Relaxed structures from a DFT study of the aqueous cleavage of the Si-N bond of Si(NHSiH3)(OH)2-NHSiH3 (a cluster model of silicon nitride) by F⁻; 3 further explicit waters

They can include metastable forms and fragments. Learned potentials proposed many of the starting structures.

The reactants' complex (1 F, 16 H, 2 N, 5 O and 3 Si atoms, charge -1, singlet), relaxed in B3LYP-D4 in a continuum of water:
27
pbc="F F F"
O -0.786 1.475 -0.647
Si -1.279 -0.004 -0.132
O -1.455 -1.04 -1.386
N -0.115 -0.611 1.001
Si 0.828 0.269 2.168
N -2.779 0.148 0.683
Si -3.123 -0.197 2.342
F 0.502 -1.136 -3.02
O 0.976 1.424 -2.69
O 3.337 0.985 -1.227
O 2.105 -1.449 -0.976
H -0.123 1.508 -1.392
H -0.705 -1.105 -2.057
H -0.214 -1.609 1.209
H 0.685 -0.357 3.507
H 0.358 1.672 2.221
H 2.274 0.273 1.824
H -3.577 0.461 0.127
H -4.548 0.136 2.587
H -2.9 -1.626 2.688
H -2.277 0.604 3.266
H 1.852 1.408 -2.244
H 1.465 -1.242 -0.266
H 4.144 0.884 -1.753
H 1.548 -1.403 -1.801
H 0.817 0.47 -2.924
H 2.99 0.064 -1.105

The products' complex (1 F, 16 H, 2 N, 5 O and 3 Si atoms, charge -1, singlet), relaxed in B3LYP-D4 in a continuum of water:
27
pbc="F F F"
O 0.847 -0.11 -1.378
Si 1.485 -1.016 -0.248
O 0.523 -2.179 0.411
N 2.162 -0.029 0.988
Si 2.257 1.695 1.003
N -1.714 -0.938 1.494
Si -1.378 -0.282 3.07
F 2.688 -1.946 -0.86
O 0.137 -0.944 -3.754
O -1.455 1.037 -0.827
O -2.302 0.414 -3.43
H -0.548 0.633 -1.012
H -0.303 -1.81 0.838
H 0.462 -0.64 -2.847
H 3.07 2.222 -0.126
H 2.899 2.105 2.279
H 0.927 2.354 0.917
H -1.823 -0.243 0.743
H -0.948 -1.389 3.959
H -2.539 0.395 3.714
H -0.285 0.705 2.924
H -1.279 1.957 -0.579
H -2.117 0.723 -2.516
H -2.49 -1.602 1.441
H 0.748 -0.542 -4.39
H 2.458 -0.494 1.846
H -1.48 -0.074 -3.662

An intermediate (1 F, 16 H, 2 N, 5 O and 3 Si atoms, charge -1, singlet), relaxed in B3LYP-D4 in a continuum of water:
27
pbc="F F F"
O 0.919 -0.735 1.344
Si 0.153 0.555 0.537
O 1.735 1.305 0.265
N -0.192 0.378 -1.186
Si -1.756 0.042 -1.848
N -0.483 1.892 1.458
Si -2.019 1.99 2.228
F -1.365 -0.298 0.841
O 1.279 -2.047 -1.895
O 3.462 -0.396 -1.062
O 0.557 -3.289 0.523
H 1.879 -0.623 1.397
H 1.699 2.165 -0.176
H 0.424 0.908 -1.802
H -2.169 -1.37 -1.654
H -1.662 0.276 -3.317
H -2.848 0.911 -1.338
H 0.142 2.681 1.611
H -2.087 3.319 2.9
H -3.174 1.915 1.296
H -2.244 0.963 3.281
H 0.75 -1.239 -1.695
H 1.063 -2.636 -1.138
H 2.888 0.259 -0.595
H 2.819 -1.059 -1.393
H -0.388 -3.502 0.532
H 0.617 -2.367 0.886

An intermediate (1 F, 16 H, 2 N, 5 O and 3 Si atoms, charge -1, singlet), relaxed in B3LYP-D4 in a continuum of water:
27
pbc="F F F"
O 0.359 1.044 -1.587
Si 1.103 -0.11 -0.675
O 1.191 -1.672 -1.305
N 1.67 0.259 0.925
Si 3.256 0.79 1.346
N -0.646 -0.751 0.097
Si -0.653 -2.348 0.903
F 2.655 0.281 -1.323
O -2.742 -0.573 -2.042
O -2.109 1.776 -1.178
O -1.828 1.68 1.392
H -0.603 1.325 -1.426
H 2.02 -1.851 -1.77
H -2.352 2.586 -1.647
H 3.645 2.087 0.73
H 4.321 -0.192 1.012
H 3.27 0.979 2.823
H -1.025 -0.011 0.715
H -1.73 -2.338 1.923
H 0.643 -2.586 1.567
H -0.943 -3.382 -0.11
H -3.586 -0.833 -1.645
H -1.964 1.824 0.392
H -1.325 -0.793 -0.685
H -2.598 0.395 -1.758
H 1.022 0.204 1.707
H -1.05 2.208 1.62
